Relaxed structures: Ia-3 Dy2O3(110) on I4/mmm CsAuCl3(112)

2 cells of Dy2O3(110) on 2 of CsAuCl3(112), with [001] along [1-10]; the film is strained by +0.0% and −2.0% in the plane and +1.1% along its normal. The learned potential PET-MAD placed the film on the substrate, for up to three pairs of terminations. DFT then relaxed up to 6 Å on each side of the interface, with the rest of the substrate held and the rest of the film rigid, and the same atoms of each slab alone.

The interface (24 Au, 72 Cl, 24 Cs, 80 Dy and 120 O atoms), relaxed in r2SCAN+rVV10:
320
Lattice="0 10.3613 0 -14.9512 0 0 0 0 56" pbc="T T F"
Cl -8.609 5.174 7.448
Cl -1.133 5.174 7.448
Cl -12.45 0 7.471
Cl -4.974 0 7.471
Au -10.626 0 8.934
Au -3.151 0 8.934
Cl -10.568 2.367 8.939
Cl -3.093 2.367 8.939
Au -10.394 5.177 8.902
Au -2.919 5.177 8.902
Cl -10.569 7.991 8.943
Cl -3.093 7.991 8.943
Cs -14.287 2.608 9.178
Cs -6.811 2.608 9.178
Cs -14.287 7.751 9.174
Cs -6.811 7.751 9.174
Cl -12.173 5.175 10.39
Cl -4.697 5.175 10.39
Cl -8.9 0.001 10.522
Cl -1.424 0.001 10.522
Cl -8.53 5.183 11.131
Cl -1.054 5.183 11.131
Cl -12.7 10.356 11.197
Cl -5.225 10.356 11.197
Au -14.361 0 12.795
Au -6.885 0 12.795
Cs -10.623 2.59 12.795
Cs -3.148 2.59 12.795
Cl -14.361 2.828 12.795
Cl -6.885 2.828 12.795
Au -14.361 5.181 12.795
Au -6.885 5.181 12.795
Cl -14.361 7.533 12.795
Cl -6.885 7.533 12.795
Cs -10.623 7.771 12.795
Cs -3.148 7.771 12.795
Cl -8.552 0 14.398
Cl -1.077 0 14.398
Cl -12.731 5.181 14.491
Cl -5.255 5.181 14.491
Cl -12.401 0 14.834
Cl -4.926 0 14.834
Cl -9.104 5.181 14.928
Cl -1.628 5.181 14.928
Au -10.771 0 16.53
Au -3.295 0 16.53
Cl -10.771 2.353 16.53
Cl -3.295 2.353 16.53
Cs -14.509 2.59 16.53
Cs -7.033 2.59 16.53
Au -10.771 5.181 16.53
Au -3.295 5.181 16.53
Cs -14.509 7.771 16.53
Cs -7.033 7.771 16.53
Cl -10.771 8.009 16.53
Cl -3.295 8.009 16.53
Cl -12.438 5.181 18.132
Cl -4.962 5.181 18.132
Cl -9.14 0 18.226
Cl -1.665 0 18.226
Cl -8.811 5.181 18.569
Cl -1.335 5.181 18.569
Cl -12.989 0 18.663
Cl -5.514 0 18.663
Au -14.656 0 20.265
Au -7.181 0 20.265
Cs -10.918 2.59 20.265
Cs -3.443 2.59 20.265
Cl -14.656 2.828 20.265
Cl -7.181 2.828 20.265
Au -14.656 5.181 20.265
Au -7.181 5.181 20.265
Cl -14.656 7.533 20.265
Cl -7.181 7.533 20.265
Cs -10.918 7.771 20.265
Cs -3.443 7.771 20.265
Cl -8.847 0 21.867
Cl -1.372 0 21.867
Cl -13.026 5.181 21.961
Cl -5.55 5.181 21.961
Cl -12.696 0 22.304
Cl -5.221 0 22.304
Cl -9.399 5.181 22.398
Cl -1.923 5.181 22.398
Cl -3.579 2.395 23.939
Au -3.569 -0.001 23.962
Cl -11.067 2.374 24.02
Cs -14.762 2.622 24.024
Cs -7.326 2.588 24.013
Au -3.562 5.189 24.019
Cs -14.773 7.737 24.019
Cs -7.304 7.767 24.029
Cl -11.074 7.966 24.002
Cl -3.583 7.97 23.981
Au -11.073 10.354 24.005
Au -11.01 5.16 24.057
Cl -1.868 0.005 25.583
Cl -5.252 5.2 25.588
Cl -12.671 5.146 25.66
Cl -9.408 10.347 25.665
Cl -5.674 0.055 26.381
Cl -8.994 4.949 26.518
Cl -1.503 5.392 26.49
Cl -13.091 10.319 26.528
Cs -3.591 2.673 27.435
Cs -10.958 7.583 27.615
Cs -3.572 7.892 27.64
Cl -14.917 2.533 27.781
Cs -11.165 2.473 27.843
Cl -7.312 7.523 27.779
Au -7.392 10.29 27.913
Au -14.921 0.175 28.005
Au -7.191 5.165 28.027
Au -14.722 5.278 28.013
Cl -7.174 2.799 28.348
Cl -14.804 8.155 28.372
Cl -5.164 5.385 29.223
Cl -1.909 0.303 29.268
Cl -12.842 5.226 29.339
Cl -9.235 10.282 29.302
O -10.991 1.86 31.087
Dy -5.661 3.38 31.139
O -3.407 7.061 31.054
Dy -13.1 8.527 31.145
O -14.448 2.519 31.221
O -6.959 7.735 31.218
O -3.657 2.449 31.324
O -7.509 4.617 31.309
O -11.073 7.63 31.284
O -14.858 9.817 31.287
Dy -9.047 3.037 31.357
Dy -1.549 3.065 31.375
Dy -9.005 8.341 31.38
Dy -1.529 8.3 31.355
O -7.061 1.868 31.522
O -10.559 4.571 31.528
O -14.537 7.093 31.547
Dy -12.497 3.434 31.581
Dy -5.003 8.573 31.617
O -3.112 9.765 31.6
Dy -14.409 0.881 32.836
O -1.615 4.675 32.763
Dy -6.968 6.061 32.818
O -9.109 9.886 32.821
O -5.164 4.546 32.898
O -12.616 9.694 32.91
Dy -10.933 6.071 33.038
Dy -10.924 0.845 33.092
Dy -3.522 0.918 33.078
O -12.922 5.045 33.098
Dy -3.414 6.007 33.059
O -5.47 10.195 33.096
O -1.46 1.895 33.18
O -8.918 7.099 33.2
Dy -7.402 0.857 33.422
O -9.216 2.319 33.403
Dy -14.87 6.035 33.416
O -5.149 7.382 33.43
O -1.736 7.505 33.393
O -12.656 2.213 33.453
Dy -1.818 3.459 34.804
Dy -9.303 8.642 34.81
O -10.674 4.616 34.863
O -7.261 5.096 34.862
O -11.231 7.405 34.948
O -3.213 9.802 34.867
O -14.743 10.267 34.862
O -3.756 2.241 34.961
Dy -12.75 3.807 35.035
Dy -5.315 3.829 35.03
Dy -12.788 8.987 35.039
Dy -5.284 8.978 35.042
O -6.854 2.228 35.118
O -3.332 5.069 35.146
O -14.342 7.402 35.12
O -14.876 4.561 35.203
O -7.397 9.742 35.213
O -10.825 10.242 35.167
Dy -8.806 3.489 35.267
Dy -1.337 8.666 35.265
O -12.854 2.219 36.593
O -5.378 7.4 36.593
Dy -3.203 0.886 36.667
O -1.412 2.368 36.682
Dy -10.679 6.067 36.667
O -8.888 7.549 36.682
O -9.189 1.889 36.83
O -1.713 7.07 36.83
Dy -14.648 0.881 36.91
Dy -7.174 0.878 36.91
Dy -14.649 6.059 36.91
Dy -7.173 6.061 36.91
O -12.632 5.052 36.993
O -5.156 10.232 36.993
O -5.458 4.573 37.138
O -12.934 9.754 37.138
Dy -11.143 0.875 37.154
O -8.964 4.722 37.227
Dy -3.668 6.055 37.154
O -1.489 9.902 37.227
O -6.947 2.352 38.642
Dy -13.014 3.471 38.552
O -14.423 7.533 38.642
Dy -5.539 8.652 38.552
O -3.52 1.878 38.652
O -0.012 4.72 38.715
O -10.996 7.058 38.652
O -7.488 9.9 38.715
Dy -9.04 3.141 38.799
Dy -1.565 3.129 38.798
Dy -9.041 8.31 38.798
Dy -1.565 8.322 38.799
O -14.565 1.874 38.946
O -3.121 4.721 38.882
O -7.089 7.055 38.946
O -10.597 9.901 38.882
O -11.138 2.352 38.953
Dy -5.069 3.472 39.045
O -3.662 7.533 38.953
Dy -12.544 8.652 39.045
Dy -6.943 0.871 40.442
O -9.118 4.721 40.37
Dy -14.418 6.052 40.442
O -1.643 9.901 40.37
O -12.625 4.572 40.459
O -5.15 9.753 40.459
O -5.45 5.054 40.606
O -12.926 10.235 40.606
Dy -10.911 0.883 40.687
Dy -3.437 0.88 40.686
Dy -10.912 6.061 40.686
Dy -3.435 6.064 40.687
O -8.894 1.889 40.77
O -1.418 7.07 40.77
Dy -14.882 0.888 40.93
O -1.723 2.368 40.915
Dy -7.406 6.069 40.93
O -9.198 7.549 40.915
O -5.229 2.221 41.002
O -12.705 7.401 41.002
Dy -9.279 3.472 42.328
Dy -1.803 8.653 42.328
O -3.207 4.591 42.419
O -14.732 5.065 42.427
O -10.683 9.772 42.419
O -7.257 10.245 42.427
O -11.225 2.221 42.493
O -3.749 7.402 42.493
Dy -12.78 3.811 42.576
Dy -5.306 3.801 42.574
Dy -12.781 8.982 42.574
Dy -5.305 8.992 42.576
O -14.335 2.218 42.658
O -7.4 4.588 42.73
O -10.826 5.065 42.722
O -6.859 7.399 42.658
O -14.875 9.768 42.73
O -3.351 10.245 42.722
Dy -1.33 3.469 42.821
Dy -8.806 8.649 42.821
O -5.367 2.217 44.138
O -12.843 7.398 44.138
Dy -10.672 0.894 44.232
O -8.895 2.377 44.24
Dy -3.197 6.075 44.232
O -1.419 7.558 44.24
Dy -7.18 0.878 44.45
O -1.711 1.882 44.395
Dy -14.655 6.059 44.45
O -9.187 7.063 44.395
Dy -14.643 0.89 44.459
O -5.151 5.061 44.531
Dy -7.168 6.071 44.459
O -12.626 10.242 44.531
Dy -3.68 0.874 44.68
O -12.939 4.57 44.717
Dy -11.156 6.054 44.68
O -5.463 9.751 44.717
O -1.487 4.703 44.793
O -8.963 9.883 44.793
Dy -5.541 3.513 46.119
Dy -13.016 8.693 46.119
O -11.001 1.914 46.212
O -14.405 2.345 46.235
O -7.472 4.722 46.228
O -3.525 7.095 46.212
O -6.929 7.525 46.235
O -14.947 9.903 46.228
Dy -1.538 3.13 46.438
Dy -9.05 3.173 46.383
Dy -9.014 8.31 46.438
Dy -1.575 8.353 46.383
O -7.108 1.878 46.47
O -3.654 2.356 46.504
O -10.639 4.757 46.491
O -14.584 7.059 46.47
O -11.13 7.537 46.504
O -3.163 9.937 46.491
Dy -12.588 3.537 46.765
Dy -5.112 8.717 46.765
O -5.12 4.616 47.943
O -1.599 4.755 47.894
O -12.596 9.797 47.943
O -9.075 9.936 47.894
Dy -14.338 0.906 47.953
Dy -6.862 6.087 47.953
Dy -10.942 0.921 48.146
Dy -3.449 0.959 48.094
Dy -10.925 6.14 48.094
Dy -3.467 6.102 48.146
O -5.464 0.085 48.237
O -12.94 5.265 48.237
Dy -7.515 0.908 48.326
O -1.429 1.601 48.276
Dy -0.04 6.089 48.326
O -8.905 6.782 48.276
O -9.142 2.353 48.442
O -1.666 7.534 48.442
O -12.677 2.184 48.497
O -5.202 7.364 48.497

The strained slab of Ia-3 Dy2O3(110) alone (80 Dy and 120 O atoms), relaxed in r2SCAN+rVV10:
200
Lattice="0 10.3613 0 -14.9512 0 0 0 0 30.72" pbc="T T F"
O -10.907 1.824 6.684
O -14.441 2.569 6.726
Dy -5.622 3.369 6.723
O -3.431 7.005 6.684
O -6.966 7.75 6.726
Dy -13.097 8.55 6.723
O -7.413 4.629 6.771
O -14.889 9.81 6.771
O -3.622 2.462 6.921
Dy -9.048 3.088 6.925
O -11.098 7.643 6.921
Dy -1.573 8.269 6.925
O -7.051 1.875 7.014
Dy -1.546 3.114 6.961
O -14.527 7.056 7.014
Dy -9.021 8.294 6.961
Dy -12.444 3.377 7.128
O -10.564 4.583 7.09
Dy -4.969 8.558 7.128
O -3.089 9.764 7.09
Dy -14.418 0.874 8.339
Dy -6.942 6.054 8.339
O -1.61 4.698 8.351
O -9.085 9.879 8.351
O -5.159 4.531 8.468
O -12.634 9.712 8.468
Dy -3.475 0.878 8.598
O -12.921 5.016 8.628
Dy -10.951 6.059 8.599
O -5.445 10.196 8.628
Dy -10.894 0.841 8.653
O -1.428 1.909 8.733
Dy -3.418 6.022 8.653
O -8.904 7.09 8.733
Dy -7.373 0.855 8.947
Dy -14.849 6.035 8.948
O -12.647 2.203 8.978
O -9.185 2.325 8.956
O -5.172 7.384 8.978
O -1.71 7.506 8.956
Dy -1.811 3.456 10.362
O -10.674 4.604 10.419
O -7.257 5.095 10.398
Dy -9.286 8.637 10.362
O -3.198 9.785 10.419
O -14.733 10.275 10.398
O -3.743 2.226 10.504
O -11.218 7.407 10.504
Dy -12.751 3.8 10.581
Dy -5.303 3.811 10.591
Dy -12.778 8.992 10.591
Dy -5.275 8.981 10.581
O -6.845 2.219 10.66
O -14.864 4.57 10.745
O -3.326 5.049 10.724
O -14.321 7.4 10.66
O -7.388 9.75 10.745
O -10.802 10.23 10.724
Dy -8.794 3.488 10.82
Dy -1.318 8.669 10.82
O -12.845 2.217 12.143
O -5.37 7.398 12.143
Dy -3.194 0.884 12.217
O -1.403 2.367 12.232
Dy -10.67 6.065 12.217
O -8.879 7.547 12.232
O -9.18 1.888 12.38
O -1.704 7.069 12.38
Dy -14.639 0.879 12.46
Dy -7.165 0.877 12.461
O -12.623 5.05 12.543
Dy -14.64 6.058 12.461
Dy -7.164 6.06 12.46
O -5.147 10.231 12.543
Dy -11.134 0.873 12.704
O -5.449 4.571 12.688
Dy -3.659 6.054 12.704
O -12.925 9.752 12.688
O -8.955 4.72 12.777
O -1.48 9.901 12.777
Dy -13.005 3.469 14.102
Dy -5.53 8.65 14.102
O -3.511 1.876 14.202
O -6.938 2.351 14.193
O -10.987 7.057 14.202
O -14.414 7.531 14.193
Dy -9.031 3.14 14.349
Dy -1.556 3.127 14.348
O -0.003 4.718 14.266
Dy -9.032 8.308 14.348
Dy -1.556 8.32 14.349
O -7.479 9.899 14.266
O -3.112 4.719 14.432
O -10.588 9.9 14.432
O -14.556 1.873 14.496
O -11.129 2.351 14.504
O -7.08 7.053 14.496
O -3.653 7.531 14.504
Dy -5.06 3.47 14.595
Dy -12.535 8.651 14.595
O -9.109 4.719 15.92
O -1.634 9.9 15.92
Dy -6.934 0.87 15.993
O -12.616 4.571 16.009
Dy -14.409 6.05 15.993
O -5.141 9.752 16.009
Dy -10.902 0.882 16.237
Dy -3.428 0.878 16.236
O -5.441 5.053 16.156
Dy -10.903 6.059 16.236
Dy -3.426 6.062 16.237
O -12.917 10.233 16.156
O -8.885 1.888 16.32
O -1.409 7.068 16.32
Dy -14.873 0.886 16.48
O -1.714 2.366 16.465
Dy -7.397 6.067 16.48
O -9.189 7.547 16.465
O -5.22 2.219 16.552
O -12.696 7.4 16.552
Dy -9.27 3.471 17.879
Dy -1.794 8.651 17.879
O -11.216 2.219 18.043
O -3.198 4.59 17.969
O -14.723 5.063 17.977
O -3.74 7.4 18.043
O -10.674 9.77 17.969
O -7.248 10.244 17.977
Dy -12.771 3.81 18.126
Dy -5.297 3.8 18.124
Dy -12.772 8.98 18.124
Dy -5.295 8.99 18.126
O -14.326 2.217 18.209
O -6.85 7.397 18.209
O -7.391 4.586 18.281
O -10.817 5.063 18.272
O -14.866 9.767 18.281
O -3.342 10.244 18.272
Dy -1.321 3.467 18.371
Dy -8.797 8.648 18.371
O -5.358 2.216 19.689
O -12.834 7.396 19.689
Dy -10.663 0.893 19.782
O -8.886 2.376 19.79
Dy -3.188 6.073 19.782
O -1.41 7.556 19.79
O -1.702 1.881 19.946
O -9.178 7.061 19.946
Dy -14.634 0.889 20.009
Dy -7.171 0.877 20
Dy -14.646 6.057 20
Dy -7.159 6.069 20.009
O -5.142 5.06 20.081
O -12.617 10.241 20.081
Dy -3.671 0.872 20.23
Dy -11.147 6.053 20.23
O -12.93 4.569 20.268
O -1.478 4.701 20.343
O -5.454 9.749 20.268
O -8.954 9.882 20.343
Dy -5.532 3.511 21.669
Dy -13.007 8.692 21.669
O -10.992 1.912 21.762
O -14.396 2.343 21.785
O -7.463 4.721 21.779
O -3.516 7.093 21.762
O -6.92 7.524 21.785
O -14.938 9.902 21.779
Dy -9.041 3.171 21.933
Dy -1.565 8.352 21.933
O -7.099 1.876 22.02
Dy -1.53 3.128 21.988
O -10.63 4.755 22.041
O -14.575 7.057 22.02
Dy -9.005 8.309 21.988
O -3.154 9.936 22.041
O -3.645 2.354 22.054
O -11.121 7.535 22.054
Dy -12.579 3.535 22.315
Dy -5.103 8.716 22.315
O -1.59 4.754 23.444
O -9.066 9.935 23.444
Dy -14.329 0.905 23.503
O -5.111 4.615 23.493
Dy -6.853 6.085 23.503
O -12.587 9.795 23.493
Dy -3.44 0.957 23.644
Dy -10.916 6.138 23.644
Dy -10.933 0.92 23.696
Dy -3.458 6.101 23.696
O -5.455 0.083 23.787
O -1.42 1.599 23.826
O -12.931 5.264 23.787
O -8.896 6.78 23.826
Dy -7.506 0.906 23.876
Dy -0.031 6.087 23.876
O -12.668 2.182 24.047
O -9.133 2.351 23.992
O -5.193 7.363 24.047
O -1.657 7.532 23.992

The interface (24 Au, 72 Cl, 24 Cs, 80 Dy and 120 O atoms), relaxed in r2SCAN+rVV10:
320
Lattice="0 10.3613 0 -14.9512 0 0 0 0 56" pbc="T T F"
Cl -12.45 0 7.527
Cl -4.974 0 7.527
Cl -8.609 5.174 7.504
Cl -1.133 5.174 7.504
Au -10.626 0 8.99
Au -3.151 0 8.99
Cl -10.568 2.367 8.995
Cl -3.093 2.367 8.995
Au -10.394 5.177 8.958
Au -2.919 5.177 8.958
Cl -10.569 7.991 8.999
Cl -3.093 7.991 8.999
Cs -14.287 2.608 9.234
Cs -6.811 2.608 9.234
Cs -14.287 7.751 9.229
Cs -6.811 7.751 9.229
Cl -12.173 5.175 10.445
Cl -4.697 5.175 10.445
Cl -8.9 0.001 10.577
Cl -1.424 0.001 10.577
Cl -8.53 5.183 11.186
Cl -1.054 5.183 11.186
Cl -12.7 10.356 11.253
Cl -5.225 10.356 11.253
Au -14.361 0 12.851
Au -6.885 0 12.851
Cs -10.623 2.59 12.851
Cs -3.148 2.59 12.851
Cl -14.361 2.828 12.851
Cl -6.885 2.828 12.851
Au -14.361 5.181 12.851
Au -6.885 5.181 12.851
Cl -14.361 7.533 12.851
Cl -6.885 7.533 12.851
Cs -10.623 7.771 12.851
Cs -3.148 7.771 12.851
Cl -8.552 0 14.453
Cl -1.077 0 14.453
Cl -12.731 5.181 14.547
Cl -5.255 5.181 14.547
Cl -12.401 0 14.89
Cl -4.926 0 14.89
Cl -9.104 5.181 14.983
Cl -1.628 5.181 14.983
Au -10.771 0 16.586
Au -3.295 0 16.586
Cl -10.771 2.353 16.586
Cl -3.295 2.353 16.586
Cs -14.509 2.59 16.586
Cs -7.033 2.59 16.586
Au -10.771 5.181 16.586
Au -3.295 5.181 16.586
Cs -14.509 7.771 16.586
Cs -7.033 7.771 16.586
Cl -10.771 8.009 16.586
Cl -3.295 8.009 16.586
Cl -12.438 5.181 18.188
Cl -4.962 5.181 18.188
Cl -9.14 0 18.282
Cl -1.665 0 18.282
Cl -8.811 5.181 18.625
Cl -1.335 5.181 18.625
Cl -12.989 0 18.718
Cl -5.514 0 18.718
Au -14.656 0 20.321
Au -7.181 0 20.321
Cs -10.918 2.59 20.321
Cs -3.443 2.59 20.321
Cl -14.656 2.828 20.321
Cl -7.181 2.828 20.321
Au -14.656 5.181 20.321
Au -7.181 5.181 20.321
Cl -14.656 7.533 20.321
Cl -7.181 7.533 20.321
Cs -10.918 7.771 20.321
Cs -3.443 7.771 20.321
Cl -8.847 0 21.923
Cl -1.372 0 21.923
Cl -13.026 5.181 22.017
Cl -5.55 5.181 22.017
Cl -12.696 0 22.36
Cl -5.221 0 22.36
Cl -9.399 5.181 22.453
Cl -1.923 5.181 22.453
Cl -11.052 2.355 24.032
Cl -11.066 7.969 24.04
Cl -3.598 7.973 24.047
Au -11.054 10.342 24.03
Au -3.584 10.353 24.042
Cl -3.57 2.369 24.051
Cs -14.781 2.593 24.055
Cs -7.291 2.587 24.06
Au -11.017 5.165 24.103
Au -3.543 5.158 24.098
Cs -7.298 7.739 24.079
Cs -14.783 7.754 24.07
Cl -9.361 10.325 25.641
Cl -12.715 5.149 25.67
Cl -5.226 5.132 25.666
Cl -1.9 10.35 25.675
Cl -5.723 0.237 26.534
Cl -9.002 4.788 26.63
Cl -13.155 10.108 26.555
Cl -1.57 5.415 26.689
Cs -11.178 2.398 27.604
Cl -14.753 2.787 27.716
Cl -7.299 7.385 27.724
Cs -11.023 7.496 27.719
Cs -3.823 8.017 27.691
Cs -3.378 2.645 27.804
Au -7.534 10.238 27.919
Au -14.929 10.304 28.011
Au -7.204 5.029 28.146
Au -14.716 5.114 28.175
Cl -14.784 7.441 28.724
Cl -7.356 2.748 28.979
Cl -9.487 10.049 29.124
Cl -5.089 5.186 29.178
Cl -1.887 10.304 29.301
Cl -12.727 4.823 29.374
O -14.718 2.841 31.087
O -11.128 3.02 31.051
O -7.202 8.046 31.108
O -3.738 8.214 31.091
Dy -9.47 1.569 31.219
O -3.467 2.326 31.242
Dy -2.004 6.829 31.222
O -10.96 7.464 31.225
Dy -12.953 1.594 31.434
O -7.475 0.709 31.521
Dy -5.513 1.685 31.473
O -0.071 5.862 31.527
Dy -13.004 6.784 31.463
Dy -5.479 6.757 31.457
Dy -1.425 1.547 31.615
Dy -8.907 6.796 31.643
O -14.558 0.135 31.692
O -7.182 5.342 31.677
O -11.086 0.322 31.774
O -3.526 5.501 31.773
Dy -14.613 4.171 32.874
Dy -7.103 9.373 32.882
O -5.157 0.29 33.083
O -9.13 2.583 33.093
O -5.679 3.065 33.062
Dy -3.546 3.809 33.148
O -12.649 5.424 33.082
O -1.664 7.779 33.082
O -13.162 8.203 33.067
Dy -11.067 8.99 33.144
Dy -11.056 3.84 33.173
Dy -3.6 9.034 33.182
O -2.016 0.219 33.341
O -12.989 2.58 33.348
O -1.494 2.998 33.349
O -9.516 5.418 33.346
O -8.977 8.208 33.336
O -5.526 7.785 33.394
Dy -7.586 4.201 33.476
Dy -0.086 9.374 33.485
O -10.988 0.199 34.784
O -3.511 5.383 34.783
O -7.48 0.072 34.875
Dy -5.702 1.562 34.888
O -0.009 5.243 34.873
Dy -13.179 6.725 34.88
O -14.645 0.569 35.045
O -7.175 5.751 35.041
Dy -9.201 1.553 35.109
Dy -1.723 1.568 35.119
Dy -1.726 6.732 35.107
Dy -9.201 6.755 35.123
O -3.738 2.574 35.178
O -11.217 7.753 35.176
Dy -12.683 1.57 35.346
O -10.912 3.063 35.314
O -3.427 8.24 35.324
O -7.392 2.898 35.428
Dy -5.208 6.754 35.353
O -14.866 8.072 35.427
Dy -3.349 4.154 36.744
Dy -10.825 9.335 36.744
O -1.945 0.092 36.835
O -5.371 0.566 36.843
O -9.421 5.273 36.835
O -12.847 5.747 36.843
O -1.403 2.903 36.909
O -8.879 8.083 36.909
Dy -14.799 4.493 36.992
Dy -7.322 4.483 36.99
Dy -14.798 9.664 36.99
Dy -7.323 9.674 36.992
O -12.704 0.089 37.147
O -9.277 0.566 37.138
O -13.244 2.9 37.075
O -5.228 5.27 37.147
O -1.802 5.747 37.138
O -5.768 8.081 37.075
Dy -11.297 4.151 37.237
Dy -3.822 9.331 37.237
Dy -1.949 1.568 38.636
O -7.249 2.901 38.561
Dy -9.425 6.749 38.636
O -14.725 8.082 38.561
O -3.74 3.05 38.65
O -11.216 8.231 38.65
O -10.915 2.571 38.799
O -3.439 7.752 38.799
Dy -12.93 1.56 38.879
Dy -5.455 1.563 38.879
Dy -12.931 6.743 38.879
Dy -5.454 6.741 38.879
O -14.948 0.553 38.962
O -7.472 5.733 38.962
O -7.17 0.074 39.106
Dy -8.96 1.557 39.122
O -14.646 5.255 39.106
Dy -1.485 6.737 39.122
O -3.664 0.223 39.196
O -11.139 5.404 39.196
Dy -7.089 4.153 40.52
Dy -14.565 9.334 40.52
O -1.632 2.559 40.621
O -13.157 3.034 40.611
O -9.108 7.74 40.621
O -5.681 8.215 40.611
O -12.616 0.221 40.684
O -5.14 5.402 40.684
Dy -11.063 3.823 40.767
Dy -3.587 3.811 40.767
Dy -11.062 8.992 40.767
Dy -3.588 9.004 40.767
O -9.507 0.222 40.851
O -5.539 2.556 40.915
O -8.966 3.034 40.922
O -2.031 5.402 40.851
O -13.014 7.737 40.915
O -1.49 8.215 40.922
Dy -0.084 4.154 41.014
Dy -7.559 9.334 41.014
O -3.509 0.222 42.338
O -10.985 5.402 42.338
O -0.003 0.073 42.427
Dy -13.161 1.553 42.411
O -7.478 5.254 42.427
Dy -5.685 6.734 42.411
O -7.178 0.556 42.574
O -14.654 5.736 42.574
Dy -9.193 1.565 42.656
Dy -1.715 1.562 42.655
O -11.21 2.571 42.738
Dy -9.191 6.742 42.655
Dy -1.717 6.746 42.656
O -3.734 7.752 42.738
Dy -5.222 1.57 42.898
O -3.429 3.05 42.883
Dy -12.697 6.751 42.898
O -10.905 8.23 42.883
O -14.874 2.903 42.971
O -7.399 8.083 42.971
Dy -10.825 4.171 44.304
Dy -3.349 9.351 44.304
O -9.419 0.075 44.377
O -12.834 0.554 44.394
O -1.944 5.255 44.377
O -5.358 5.735 44.394
O -8.872 2.906 44.456
Dy -14.781 4.477 44.544
Dy -7.328 4.496 44.531
O -1.396 8.086 44.456
Dy -14.804 9.677 44.531
Dy -7.305 9.658 44.544
O -5.767 2.908 44.627
O -13.243 8.089 44.627
O -5.228 0.105 44.697
O -1.803 0.602 44.722
O -12.703 5.285 44.697
O -9.278 5.783 44.722
Dy -3.833 4.139 44.76
Dy -11.308 9.319 44.76
O -14.685 2.888 46.146
O -7.209 8.068 46.146
Dy -9.401 1.543 46.185
O -11.207 3.013 46.168
Dy -1.925 6.723 46.185
O -3.732 8.194 46.168
O -3.456 2.579 46.392
O -10.931 7.76 46.392
O -7.472 0.526 46.498
Dy -12.924 1.53 46.476
Dy -5.492 1.555 46.526
O -14.948 5.707 46.498
Dy -12.968 6.735 46.526
Dy -5.448 6.71 46.476
O -14.657 0.029 46.662
O -7.181 5.209 46.662
O -11.118 0.2 46.773
Dy -1.497 1.553 46.791
O -3.642 5.38 46.773
Dy -8.973 6.734 46.791
Dy -14.474 4.064 48.016
Dy -6.998 9.244 48.016
O -5.126 0.093 48.052
O -9.101 2.54 48.129
O -12.601 5.273 48.052
O -1.625 7.721 48.129
O -5.65 3.146 48.229
Dy -11.078 3.778 48.214
Dy -3.575 3.799 48.178
O -13.125 8.326 48.229
Dy -11.051 8.98 48.178
Dy -3.602 8.958 48.214
O -1.955 0.126 48.371
O -12.934 2.508 48.443
O -1.523 3.264 48.417
Dy -7.656 4.034 48.409
O -9.431 5.306 48.371
O -5.458 7.689 48.443
O -8.999 8.445 48.417
Dy -0.18 9.214 48.409
